Relaxed structures from a DFT study of an adlayer of CH3 on Al/Sc-terminated Al3Sc(111)

They can include metastable forms and reference structures, such as a clean host or a free molecule. Learned potentials proposed many of the starting structures, and made any amorphous part.

A slab (Al48CH3Sc16), relaxed in rev-vdW-DF2 with the first 32 atoms held:
68
Lattice="11.5808 0 0 -5.7904 10.0292 0 0 0 25" pbc="T T F"
Sc 0 0 6
Al 2.895 0 6
Sc 5.79 0 6
Al 8.686 0 6
Al -1.448 2.507 6
Al 1.448 2.507 6
Al 4.343 2.507 6
Al 7.238 2.507 6
Sc -2.895 5.015 6
Al 0 5.015 6
Sc 2.895 5.015 6
Al 5.79 5.015 6
Al -4.343 7.522 6
Al -1.448 7.522 6
Al 1.448 7.522 6
Al 4.343 7.522 6
Al 1.448 0.836 8.364
Al 4.343 0.836 8.364
Al 7.238 0.836 8.364
Al 10.133 0.836 8.364
Sc 0 3.343 8.364
Al 2.895 3.343 8.364
Sc 5.79 3.343 8.364
Al 8.686 3.343 8.364
Al -1.448 5.85 8.364
Al 1.448 5.85 8.364
Al 4.343 5.85 8.364
Al 7.238 5.85 8.364
Sc -2.895 8.358 8.364
Al 0 8.358 8.364
Sc 2.895 8.358 8.364
Al 5.79 8.358 8.364
Sc 2.892 1.679 10.719
Sc 8.67 1.692 10.693
Al -2.882 6.7 10.741
Sc 0.008 6.684 10.731
Al 2.877 6.7 10.736
Al -0.012 1.68 10.789
Al 5.778 1.716 10.767
Al 1.408 4.149 10.768
Al -1.421 4.162 10.763
Al 4.358 4.179 10.762
Al 7.197 4.17 10.773
Sc 5.782 6.707 10.759
Al -4.33 9.199 10.756
Al -1.495 9.168 10.778
Al 1.45 9.194 10.751
Al 4.288 9.175 10.815
Sc 2.886 5.01 13.045
Sc 5.769 0.003 13.052
Al 8.601 0.048 13.134
Sc -2.88 4.997 13.055
Al -4.184 7.511 13.088
Sc 5.762 9.961 13.131
Al -1.432 2.497 13.231
Al 4.351 2.528 13.244
Al -0.003 4.964 13.243
Al 5.771 4.995 13.237
Al 1.501 7.547 13.221
Al -2.908 10.002 13.241
Al 1.425 2.498 13.262
Al 7.201 2.529 13.252
Al -1.418 7.512 13.271
Al 4.315 7.498 13.318
C 5.036 8.447 15.066
H 5.511 9.439 15.268
H 5.702 7.71 15.545
H 4.102 8.48 15.652

A slab (Al48CH3Sc16), relaxed in rev-vdW-DF2 with the first 32 atoms held:
68
Lattice="11.5808 0 0 -5.7904 10.0292 0 0 0 25" pbc="T T F"
Sc 0 0 6
Al 2.895 0 6
Sc 5.79 0 6
Al 8.686 0 6
Al -1.448 2.507 6
Al 1.448 2.507 6
Al 4.343 2.507 6
Al 7.238 2.507 6
Sc -2.895 5.015 6
Al 0 5.015 6
Sc 2.895 5.015 6
Al 5.79 5.015 6
Al -4.343 7.522 6
Al -1.448 7.522 6
Al 1.448 7.522 6
Al 4.343 7.522 6
Al 1.448 0.836 8.364
Al 4.343 0.836 8.364
Al 7.238 0.836 8.364
Al 10.133 0.836 8.364
Sc 0 3.343 8.364
Al 2.895 3.343 8.364
Sc 5.79 3.343 8.364
Al 8.686 3.343 8.364
Al -1.448 5.85 8.364
Al 1.448 5.85 8.364
Al 4.343 5.85 8.364
Al 7.238 5.85 8.364
Sc -2.895 8.358 8.364
Al 0 8.358 8.364
Sc 2.895 8.358 8.364
Al 5.79 8.358 8.364
Sc 2.901 1.65 10.693
Sc 8.687 1.688 10.732
Al -1.453 4.166 10.733
Sc 5.79 6.685 10.717
Al 1.46 9.202 10.739
Al 0.001 1.681 10.754
Al 5.785 1.713 10.77
Al 1.4 4.146 10.819
Al 4.337 4.169 10.786
Al 7.188 4.165 10.768
Al -2.893 6.71 10.765
Sc 0.007 6.67 10.762
Al 2.903 6.703 10.759
Al -4.317 9.165 10.76
Al -1.479 9.166 10.773
Al 4.296 9.171 10.775
Sc 8.675 5.013 13.045
Sc 5.782 10.01 13.048
Sc 5.78 0.025 13.052
Sc 2.82 5.028 13.134
Al 1.512 7.667 13.09
Al 1.459 2.406 13.155
Al 4.337 2.538 13.236
Al -1.401 2.553 13.218
Al -4.333 7.529 13.243
Al -1.47 7.519 13.248
Al -2.905 9.979 13.237
Al 8.686 0.023 13.259
Al 7.202 2.529 13.257
Al -0.036 5.008 13.316
Al 5.763 4.995 13.253
Al 4.323 7.528 13.255
C 1.136 5.153 15.07
H 2.234 5.101 15.272
H 0.806 6.089 15.551
H 0.717 4.314 15.652

A slab (Al48CH3Sc16), relaxed in rev-vdW-DF2 with the first 32 atoms held:
68
Lattice="11.5808 0 0 -5.7904 10.0292 0 0 0 25" pbc="T T F"
Sc 0 0 6
Al 2.895 0 6
Sc 5.79 0 6
Al 8.686 0 6
Al -1.448 2.507 6
Al 1.448 2.507 6
Al 4.343 2.507 6
Al 7.238 2.507 6
Sc -2.895 5.015 6
Al 0 5.015 6
Sc 2.895 5.015 6
Al 5.79 5.015 6
Al -4.343 7.522 6
Al -1.448 7.522 6
Al 1.448 7.522 6
Al 4.343 7.522 6
Al 1.448 0.836 8.364
Al 4.343 0.836 8.364
Al 7.238 0.836 8.364
Al 10.133 0.836 8.364
Sc 0 3.343 8.364
Al 2.895 3.343 8.364
Sc 5.79 3.343 8.364
Al 8.686 3.343 8.364
Al -1.448 5.85 8.364
Al 1.448 5.85 8.364
Al 4.343 5.85 8.364
Al 7.238 5.85 8.364
Sc -2.895 8.358 8.364
Al 0 8.358 8.364
Sc 2.895 8.358 8.364
Al 5.79 8.358 8.364
Sc 2.89 1.687 10.728
Sc 8.671 1.651 10.696
Al 1.443 4.163 10.733
Sc 5.783 6.684 10.718
Al -1.473 9.197 10.744
Al -0.008 1.684 10.756
Al 5.787 1.714 10.768
Al -1.411 4.148 10.814
Al 4.381 4.167 10.762
Al 7.233 4.168 10.793
Al -2.91 6.706 10.764
Sc -0.017 6.67 10.76
Al 2.884 6.707 10.764
Al -4.308 9.174 10.769
Al 1.466 9.166 10.767
Al 4.307 9.163 10.765
Sc 2.903 5.012 13.045
Sc 5.793 10.011 13.047
Sc 5.795 0.025 13.051
Al 10.128 2.423 13.14
Sc -2.824 5.026 13.138
Al -1.512 7.667 13.1
Al 1.408 2.54 13.223
Al 4.377 2.539 13.243
Al 7.243 2.526 13.247
Al -4.323 7.536 13.243
Al 1.464 7.523 13.239
Al 2.889 9.982 13.247
Al 2.879 0.021 13.253
Al 0.025 4.994 13.313
Al 5.803 4.993 13.254
Al 4.333 7.522 13.252
C -1.139 5.152 15.07
H -2.237 5.1 15.276
H -0.72 4.311 15.648
H -0.807 6.087 15.551

A slab (Al48C4H12Sc16), relaxed in rev-vdW-DF2 with the first 32 atoms held:
80
Lattice="11.5808 0 0 -5.7904 10.0292 0 0 0 25" pbc="T T F"
Sc 0 0 6
Al 2.895 0 6
Sc 5.79 0 6
Al 8.686 0 6
Al -1.448 2.507 6
Al 1.448 2.507 6
Al 4.343 2.507 6
Al 7.238 2.507 6
Sc -2.895 5.015 6
Al 0 5.015 6
Sc 2.895 5.015 6
Al 5.79 5.015 6
Al -4.343 7.522 6
Al -1.448 7.522 6
Al 1.448 7.522 6
Al 4.343 7.522 6
Al 1.448 0.836 8.364
Al 4.343 0.836 8.364
Al 7.238 0.836 8.364
Al 10.133 0.836 8.364
Sc 0 3.343 8.364
Al 2.895 3.343 8.364
Sc 5.79 3.343 8.364
Al 8.686 3.343 8.364
Al -1.448 5.85 8.364
Al 1.448 5.85 8.364
Al 4.343 5.85 8.364
Al 7.238 5.85 8.364
Sc -2.895 8.358 8.364
Al 0 8.358 8.364
Sc 2.895 8.358 8.364
Al 5.79 8.358 8.364
Al 5.804 1.622 10.74
Sc 8.715 1.626 10.74
Al -0.021 1.682 10.713
Sc 2.879 1.724 10.742
Al -1.485 4.211 10.743
Al 4.338 4.161 10.709
Al 2.909 6.637 10.74
Sc 5.82 6.641 10.74
Al -2.916 6.697 10.713
Sc -0.017 6.739 10.742
Al -4.38 9.226 10.743
Al 1.442 9.175 10.71
Al 7.172 4.102 10.821
Al 1.35 4.163 10.815
Al 4.277 9.117 10.821
Al -1.546 9.178 10.815
Sc 11.471 0.035 13.095
Al 4.512 2.474 13.081
Al -1.397 2.675 13.095
Sc 2.87 4.902 13.092
Sc 8.576 5.05 13.095
Al 1.616 7.488 13.081
Al -4.292 7.69 13.095
Sc -0.025 9.916 13.092
Al 2.775 0.105 13.152
Al 7.28 2.349 13.157
Al -0.12 5.119 13.151
Al 4.385 7.363 13.157
Al 1.363 2.51 13.315
Al 5.749 4.937 13.319
Al -1.532 7.524 13.315
Al 2.853 9.951 13.318
C 9.814 0.099 15.065
C 2.12 3.428 15.058
C 6.919 5.115 15.065
C -0.775 8.443 15.058
H 10.918 0.085 15.247
H 2.663 4.39 15.24
H 8.023 5.103 15.247
H -0.231 9.404 15.239
H 2.748 2.657 15.536
H -0.147 7.67 15.536
H 9.46 1.024 15.551
H 6.538 4.261 15.65
H 6.564 6.04 15.551
H 3.641 9.275 15.65
H 1.196 3.522 15.652
H -1.699 8.537 15.652

A slab (Al48C4H12Sc16), relaxed in rev-vdW-DF2 with the first 32 atoms held:
80
Lattice="11.5808 0 0 -5.7904 10.0292 0 0 0 25" pbc="T T F"
Sc 0 0 6
Al 2.895 0 6
Sc 5.79 0 6
Al 8.686 0 6
Al -1.448 2.507 6
Al 1.448 2.507 6
Al 4.343 2.507 6
Al 7.238 2.507 6
Sc -2.895 5.015 6
Al 0 5.015 6
Sc 2.895 5.015 6
Al 5.79 5.015 6
Al -4.343 7.522 6
Al -1.448 7.522 6
Al 1.448 7.522 6
Al 4.343 7.522 6
Al 1.448 0.836 8.364
Al 4.343 0.836 8.364
Al 7.238 0.836 8.364
Al 10.133 0.836 8.364
Sc 0 3.343 8.364
Al 2.895 3.343 8.364
Sc 5.79 3.343 8.364
Al 8.686 3.343 8.364
Al -1.448 5.85 8.364
Al 1.448 5.85 8.364
Al 4.343 5.85 8.364
Al 7.238 5.85 8.364
Sc -2.895 8.358 8.364
Al 0 8.358 8.364
Sc 2.895 8.358 8.364
Al 5.79 8.358 8.364
Al -0.026 1.649 10.714
Al 5.764 1.649 10.714
Sc 2.882 1.708 10.742
Sc 8.672 1.708 10.742
Al -1.452 4.2 10.735
Al 4.338 4.2 10.735
Al -2.922 6.663 10.714
Sc -0.013 6.723 10.742
Al 2.868 6.663 10.714
Sc 5.777 6.723 10.742
Al -4.348 9.215 10.736
Al 1.443 9.215 10.736
Al 1.368 4.143 10.815
Al 7.158 4.144 10.815
Al -1.527 9.158 10.814
Al 4.263 9.158 10.815
Al 2.798 0.018 13.133
Al 8.588 0.017 13.134
Al -1.284 2.466 13.067
Al 4.505 2.464 13.068
Sc 2.861 4.912 13.114
Sc 8.652 4.911 13.114
Al -0.097 5.033 13.133
Al 5.693 5.032 13.133
Al -4.179 7.48 13.068
Al 1.61 7.479 13.068
Sc -0.034 9.926 13.113
Sc 5.757 9.926 13.114
Al 1.442 2.433 13.32
Al 7.232 2.432 13.318
Al -1.453 7.447 13.319
Al 4.337 7.447 13.318
C 2.11 3.394 15.069
C 7.905 3.388 15.067
C -0.785 8.407 15.068
C 5.01 8.403 15.068
H 2.582 4.392 15.25
H 8.383 4.384 15.249
H -0.309 9.403 15.25
H 5.485 9.4 15.249
H 2.783 2.667 15.556
H 8.575 2.659 15.553
H -0.115 7.678 15.556
H 5.682 7.675 15.553
H 1.177 3.434 15.655
H 6.973 3.432 15.656
H 4.078 8.444 15.656
H -1.719 8.451 15.654

A slab (Al48C4H12Sc16), relaxed in rev-vdW-DF2 with the first 32 atoms held:
80
Lattice="11.5808 0 0 -5.7904 10.0292 0 0 0 25" pbc="T T F"
Sc 0 0 6
Al 2.895 0 6
Sc 5.79 0 6
Al 8.686 0 6
Al -1.448 2.507 6
Al 1.448 2.507 6
Al 4.343 2.507 6
Al 7.238 2.507 6
Sc -2.895 5.015 6
Al 0 5.015 6
Sc 2.895 5.015 6
Al 5.79 5.015 6
Al -4.343 7.522 6
Al -1.448 7.522 6
Al 1.448 7.522 6
Al 4.343 7.522 6
Al 1.448 0.836 8.364
Al 4.343 0.836 8.364
Al 7.238 0.836 8.364
Al 10.133 0.836 8.364
Sc 0 3.343 8.364
Al 2.895 3.343 8.364
Sc 5.79 3.343 8.364
Al 8.686 3.343 8.364
Al -1.448 5.85 8.364
Al 1.448 5.85 8.364
Al 4.343 5.85 8.364
Al 7.238 5.85 8.364
Sc -2.895 8.358 8.364
Al 0 8.358 8.364
Sc 2.895 8.358 8.364
Al 5.79 8.358 8.364
Al 5.786 1.631 10.727
Al -0.012 1.654 10.688
Sc 2.882 1.706 10.736
Al -1.468 4.226 10.72
Al 4.347 4.172 10.727
Al -2.933 6.69 10.748
Sc -0.014 6.745 10.744
Al 2.888 6.66 10.732
Sc 5.793 6.679 10.675
Al 1.441 9.205 10.728
Sc 8.697 1.672 10.822
Al 7.172 4.121 10.819
Al 1.36 4.155 10.814
Al 4.271 9.148 10.813
Al -4.369 9.204 10.764
Al -1.536 9.171 10.815
Al -1.239 2.623 12.981
Al 2.777 0.025 13.138
Al 4.51 2.454 13.069
Sc 2.864 4.912 13.094
Al 5.701 5.007 13.114
Sc 8.625 4.956 13.121
Al -0.102 5.119 13.143
Al 4.37 7.398 13.146
Al 1.619 7.511 13.082
Sc -0.021 9.927 13.112
Sc 5.705 10.019 13.101
Al 7.233 7.526 13.22
Al 1.451 2.46 13.317
Al -1.538 7.502 13.318
Al 7.256 2.43 13.35
Al 2.869 9.989 13.353
C 9.854 0.053 15.093
C 2.126 3.435 15.059
C 7.854 3.463 15.089
C -0.797 8.414 15.068
H 2.671 4.395 15.241
H -0.31 9.405 15.249
H 5.166 9.981 15.25
H 8.283 4.482 15.256
H -0.134 7.673 15.546
H 9.582 0.981 15.62
H 2.746 2.67 15.557
H 8.54 2.783 15.619
H 1.191 3.537 15.635
H 6.906 3.486 15.652
H -1.727 8.465 15.66
H 3.64 9.24 15.664

A slab (Al48C4H12Sc16), relaxed in rev-vdW-DF2 with the first 32 atoms held:
80
Lattice="11.5808 0 0 -5.7904 10.0292 0 0 0 25" pbc="T T F"
Sc 0 0 6
Al 2.895 0 6
Sc 5.79 0 6
Al 8.686 0 6
Al -1.448 2.507 6
Al 1.448 2.507 6
Al 4.343 2.507 6
Al 7.238 2.507 6
Sc -2.895 5.015 6
Al 0 5.015 6
Sc 2.895 5.015 6
Al 5.79 5.015 6
Al -4.343 7.522 6
Al -1.448 7.522 6
Al 1.448 7.522 6
Al 4.343 7.522 6
Al 1.448 0.836 8.364
Al 4.343 0.836 8.364
Al 7.238 0.836 8.364
Al 10.133 0.836 8.364
Sc 0 3.343 8.364
Al 2.895 3.343 8.364
Sc 5.79 3.343 8.364
Al 8.686 3.343 8.364
Al -1.448 5.85 8.364
Al 1.448 5.85 8.364
Al 4.343 5.85 8.364
Al 7.238 5.85 8.364
Sc -2.895 8.358 8.364
Al 0 8.358 8.364
Sc 2.895 8.358 8.364
Al 5.79 8.358 8.364
Al 0.023 1.65 10.722
Al 5.814 1.65 10.722
Sc 2.918 1.712 10.748
Sc 8.708 1.712 10.748
Al -1.434 4.19 10.737
Al 4.357 4.19 10.737
Al -2.92 6.663 10.718
Sc -0.023 6.723 10.745
Al 2.87 6.663 10.718
Sc 5.767 6.723 10.745
Al -1.471 9.202 10.741
Al 4.319 9.202 10.741
Al 1.382 4.159 10.806
Al 7.173 4.159 10.806
Al -4.286 9.173 10.804
Al 1.505 9.172 10.804
Al -1.24 2.475 13.086
Al 4.551 2.475 13.086
Sc 2.835 4.909 13.102
Sc 8.626 4.909 13.102
Al -1.658 7.49 13.079
Al 4.133 7.49 13.079
Sc 0.052 9.925 13.105
Sc 5.842 9.925 13.105
Al 2.978 0.028 13.158
Al 8.768 0.028 13.158
Al -0.099 5.046 13.154
Al 5.692 5.046 13.154
Al 1.486 2.414 13.319
Al 7.277 2.414 13.319
Al 1.403 7.436 13.318
Al 7.193 7.437 13.318
C 2.134 3.399 15.067
C 7.924 3.398 15.067
C 0.759 8.412 15.07
C 6.549 8.412 15.07
H 2.606 4.396 15.249
H 8.397 4.396 15.249
H 0.267 9.4 15.25
H 6.057 9.401 15.249
H 2.805 2.674 15.558
H 8.596 2.674 15.558
H 1.196 3.435 15.646
H 6.987 3.435 15.646
H 0.099 7.677 15.563
H 5.89 7.677 15.563
H -4.094 8.467 15.648
H 1.696 8.466 15.648

A slab (Al48C6H18Sc16), relaxed in rev-vdW-DF2 with the first 32 atoms held:
88
Lattice="11.5808 0 0 -5.7904 10.0292 0 0 0 25" pbc="T T F"
Sc 0 0 6
Al 2.895 0 6
Sc 5.79 0 6
Al 8.686 0 6
Al -1.448 2.507 6
Al 1.448 2.507 6
Al 4.343 2.507 6
Al 7.238 2.507 6
Sc -2.895 5.015 6
Al 0 5.015 6
Sc 2.895 5.015 6
Al 5.79 5.015 6
Al -4.343 7.522 6
Al -1.448 7.522 6
Al 1.448 7.522 6
Al 4.343 7.522 6
Al 1.448 0.836 8.364
Al 4.343 0.836 8.364
Al 7.238 0.836 8.364
Al 10.133 0.836 8.364
Sc 0 3.343 8.364
Al 2.895 3.343 8.364
Sc 5.79 3.343 8.364
Al 8.686 3.343 8.364
Al -1.448 5.85 8.364
Al 1.448 5.85 8.364
Al 4.343 5.85 8.364
Al 7.238 5.85 8.364
Sc -2.895 8.358 8.364
Al 0 8.358 8.364
Sc 2.895 8.358 8.364
Al 5.79 8.358 8.364
Al -0.016 1.662 10.706
Sc 8.699 1.704 10.708
Al -1.456 4.224 10.744
Al 4.315 4.221 10.683
Sc 0.013 6.719 10.708
Al 2.879 6.677 10.706
Al -4.37 9.236 10.683
Al 1.439 9.238 10.744
Sc 2.899 1.707 10.792
Al 5.775 1.685 10.776
Al 1.377 4.139 10.797
Al 7.217 4.173 10.783
Al -2.911 6.699 10.776
Sc 5.794 6.722 10.792
Al -1.469 9.187 10.783
Al 4.272 9.154 10.797
Al -1.275 2.467 13.046
Al 5.617 4.923 13.017
Al 1.62 7.482 13.046
Al -3.068 9.938 13.017
Al 8.596 0.02 13.097
Sc 2.836 4.902 13.092
Al -0.09 5.035 13.097
Sc 5.732 9.917 13.092
Al 4.473 2.461 13.152
Al 7.341 2.513 13.155
Sc 8.67 4.994 13.194
Al -4.213 7.475 13.152
Al -1.345 7.528 13.155
Sc -0.016 10.008 13.194
Al 1.451 2.409 13.336
Al 4.346 7.423 13.336
C 4.87 1.52 15.016
C 7.955 3.255 15.024
C 7.765 6.535 15.016
C -0.731 8.27 15.024
C 2.008 3.428 15.09
C 4.903 8.442 15.09
H 2.573 4.383 15.238
H 5.466 9.399 15.238
H 5.824 1.027 15.3
H 8.803 3.933 15.257
H -2.862 6.041 15.3
H 0.118 8.948 15.257
H 4.044 0.962 15.486
H 8.292 2.294 15.451
H 4.939 2.491 15.537
H 6.94 5.976 15.486
H -0.394 7.309 15.452
H -3.746 7.506 15.537
H 1.046 3.59 15.603
H 7.092 3.604 15.614
H -1.593 8.619 15.614
H 3.941 8.603 15.603
H 2.572 2.685 15.675
H 5.469 7.701 15.675

A slab (Al48C6H18Sc16), relaxed in rev-vdW-DF2 with the first 32 atoms held:
88
Lattice="11.5808 0 0 -5.7904 10.0292 0 0 0 25" pbc="T T F"
Sc 0 0 6
Al 2.895 0 6
Sc 5.79 0 6
Al 8.686 0 6
Al -1.448 2.507 6
Al 1.448 2.507 6
Al 4.343 2.507 6
Al 7.238 2.507 6
Sc -2.895 5.015 6
Al 0 5.015 6
Sc 2.895 5.015 6
Al 5.79 5.015 6
Al -4.343 7.522 6
Al -1.448 7.522 6
Al 1.448 7.522 6
Al 4.343 7.522 6
Al 1.448 0.836 8.364
Al 4.343 0.836 8.364
Al 7.238 0.836 8.364
Al 10.133 0.836 8.364
Sc 0 3.343 8.364
Al 2.895 3.343 8.364
Sc 5.79 3.343 8.364
Al 8.686 3.343 8.364
Al -1.448 5.85 8.364
Al 1.448 5.85 8.364
Al 4.343 5.85 8.364
Al 7.238 5.85 8.364
Sc -2.895 8.358 8.364
Al 0 8.358 8.364
Sc 2.895 8.358 8.364
Al 5.79 8.358 8.364
Al -0.001 1.673 10.681
Al 4.319 4.191 10.673
Al -1.47 4.252 10.732
Sc 0.014 6.741 10.713
Al 2.896 6.676 10.726
Sc 5.809 6.673 10.717
Al -4.395 9.226 10.696
Al 1.441 9.23 10.743
Sc 2.897 1.704 10.784
Al 5.801 1.668 10.79
Sc 8.729 1.668 10.788
Al 7.23 4.148 10.788
Al 1.369 4.152 10.798
Al -2.924 6.724 10.8
Al 4.276 9.139 10.795
Al -1.48 9.195 10.787
Al -1.235 2.628 12.972
Al 5.627 4.911 12.984
Al -3.1 9.94 13.009
Al 4.476 2.462 13.139
Sc 2.837 4.906 13.078
Al -0.107 5.114 13.104
Al 1.619 7.512 13.062
Sc 5.682 10.023 13.066
Al 7.363 2.507 13.183
Sc 8.616 5.052 13.205
Al 4.365 7.39 13.154
Al -1.413 7.567 13.172
Sc -0.012 10.011 13.204
Al 1.451 2.444 13.325
Al 7.181 7.538 13.263
Al 2.866 9.994 13.315
C 4.856 1.524 15.009
C 7.881 3.341 15.041
C -0.755 8.286 15.037
C 9.83 0.045 15.071
C 2.027 3.469 15.075
C 7.658 6.618 15.082
H 2.644 4.389 15.233
H 5.144 9.959 15.212
H 5.81 1.037 15.305
H 8.795 3.928 15.271
H -3.021 6.014 15.323
H 0.093 8.966 15.266
H 4.03 0.965 15.477
H 8.085 2.378 15.539
H 4.916 2.499 15.525
H -0.414 7.323 15.457
H 9.579 0.975 15.605
H 1.072 3.672 15.583
H 7.037 3.805 15.574
H 6.789 6.136 15.558
H -3.733 7.559 15.627
H -1.613 8.632 15.635
H 3.615 9.231 15.642
H 2.552 2.696 15.659

A slab (Al48C6H18Sc16), relaxed in rev-vdW-DF2 with the first 32 atoms held:
88
Lattice="11.5808 0 0 -5.7904 10.0292 0 0 0 25" pbc="T T F"
Sc 0 0 6
Al 2.895 0 6
Sc 5.79 0 6
Al 8.686 0 6
Al -1.448 2.507 6
Al 1.448 2.507 6
Al 4.343 2.507 6
Al 7.238 2.507 6
Sc -2.895 5.015 6
Al 0 5.015 6
Sc 2.895 5.015 6
Al 5.79 5.015 6
Al -4.343 7.522 6
Al -1.448 7.522 6
Al 1.448 7.522 6
Al 4.343 7.522 6
Al 1.448 0.836 8.364
Al 4.343 0.836 8.364
Al 7.238 0.836 8.364
Al 10.133 0.836 8.364
Sc 0 3.343 8.364
Al 2.895 3.343 8.364
Sc 5.79 3.343 8.364
Al 8.686 3.343 8.364
Al -1.448 5.85 8.364
Al 1.448 5.85 8.364
Al 4.343 5.85 8.364
Al 7.238 5.85 8.364
Sc -2.895 8.358 8.364
Al 0 8.358 8.364
Sc 2.895 8.358 8.364
Al 5.79 8.358 8.364
Al -0.003 1.671 10.704
Sc 8.695 1.704 10.707
Al -1.46 4.212 10.726
Al 4.289 4.247 10.713
Sc 0.039 6.705 10.711
Al -4.335 9.225 10.683
Al -1.452 9.176 10.726
Al 1.439 9.252 10.704
Sc 2.911 1.683 10.804
Al 5.771 1.728 10.754
Al 1.417 4.147 10.806
Al 7.218 4.181 10.783
Al -2.882 6.719 10.806
Al 2.872 6.72 10.827
Sc 5.81 6.722 10.763
Al 4.306 9.176 10.777
Al -1.289 2.446 13.048
Al -0.16 4.967 13.013
Al 5.599 4.955 13.023
Al 8.587 0.024 13.069
Sc 5.77 0.051 13.069
Al -1.342 7.577 13.112
Al -2.995 9.878 13.068
Sc 5.78 9.947 13.059
Al 4.46 2.504 13.158
Al 7.333 2.529 13.159
Sc 2.776 4.996 13.239
Sc 8.642 4.998 13.195
Al -4.234 7.479 13.164
Al 4.412 7.499 13.202
Al 1.455 2.44 13.305
Al 1.457 7.577 13.269
C 4.872 1.452 14.981
C 7.976 3.261 15.026
C 7.766 6.561 15.023
C 4.911 8.454 15.02
C 2.017 3.3 15.128
C 1.823 6.648 15.104
H 5.693 0.728 15.204
H 5.47 9.408 15.192
H 2.9 3.941 15.344
H 8.824 3.941 15.259
H -2.866 6.043 15.278
H 3.959 1.038 15.435
H 8.314 2.299 15.448
H 2.687 5.995 15.355
H 6.941 6.024 15.519
H -3.692 7.531 15.537
H 3.95 8.613 15.531
H 5.159 2.334 15.58
H 7.116 3.609 15.621
H 1.145 3.739 15.637
H 0.918 6.206 15.552
H 5.469 7.7 15.598
H 2.264 2.364 15.655
H 2.049 7.569 15.668

A slab (Al48C6H18Sc16), relaxed in rev-vdW-DF2 with the first 32 atoms held:
88
Lattice="11.5808 0 0 -5.7904 10.0292 0 0 0 25" pbc="T T F"
Sc 0 0 6
Al 2.895 0 6
Sc 5.79 0 6
Al 8.686 0 6
Al -1.448 2.507 6
Al 1.448 2.507 6
Al 4.343 2.507 6
Al 7.238 2.507 6
Sc -2.895 5.015 6
Al 0 5.015 6
Sc 2.895 5.015 6
Al 5.79 5.015 6
Al -4.343 7.522 6
Al -1.448 7.522 6
Al 1.448 7.522 6
Al 4.343 7.522 6
Al 1.448 0.836 8.364
Al 4.343 0.836 8.364
Al 7.238 0.836 8.364
Al 10.133 0.836 8.364
Sc 0 3.343 8.364
Al 2.895 3.343 8.364
Sc 5.79 3.343 8.364
Al 8.686 3.343 8.364
Al -1.448 5.85 8.364
Al 1.448 5.85 8.364
Al 4.343 5.85 8.364
Al 7.238 5.85 8.364
Sc -2.895 8.358 8.364
Al 0 8.358 8.364
Sc 2.895 8.358 8.364
Al 5.79 8.358 8.364
Sc 2.904 1.707 10.714
Al 5.78 1.664 10.706
Al -1.478 4.245 10.736
Al 4.343 4.2 10.694
Sc 0.009 6.722 10.714
Al 2.885 6.678 10.706
Al 1.448 9.214 10.694
Al -4.374 9.259 10.736
Al -0.021 1.684 10.779
Sc 8.695 1.704 10.775
Al 1.392 4.161 10.781
Al 7.201 4.151 10.805
Al -2.916 6.698 10.779
Sc 5.8 6.718 10.775
Al -1.503 9.176 10.78
Al 4.306 9.166 10.805
Al 5.628 4.941 13.008
Al 2.733 9.956 13.008
Al 2.797 0.017 13.112
Al 4.497 2.441 13.054
Al -1.308 2.504 13.142
Sc 2.868 4.927 13.072
Al -0.098 5.032 13.112
Al -4.204 7.519 13.143
Al 1.602 7.456 13.054
Sc -0.028 9.942 13.072
Al 1.542 2.483 13.178
Sc 8.63 4.985 13.219
Al -1.354 7.497 13.177
Sc 5.735 10 13.219
Al 7.245 2.447 13.282
Al 4.35 7.462 13.283
C 10.61 1.571 15.019
C 2.152 3.365 15
C 7.715 6.584 15.02
C -0.745 8.38 14.999
C 7.799 3.31 15.103
C 4.906 8.327 15.103
H 2.626 4.358 15.203
H -0.271 9.373 15.202
H -0.031 1.054 15.309
H 8.676 3.956 15.329
H -2.926 6.067 15.309
H 5.782 8.972 15.329
H 9.768 1.035 15.483
H -0.879 2.538 15.546
H 2.822 2.628 15.476
H 6.873 6.048 15.483
H -3.775 7.55 15.547
H -0.075 7.643 15.477
H 8.044 2.373 15.629
H 1.22 3.399 15.586
H 6.923 3.747 15.606
H 5.151 7.39 15.63
H -1.677 8.415 15.585
H 4.03 8.764 15.607
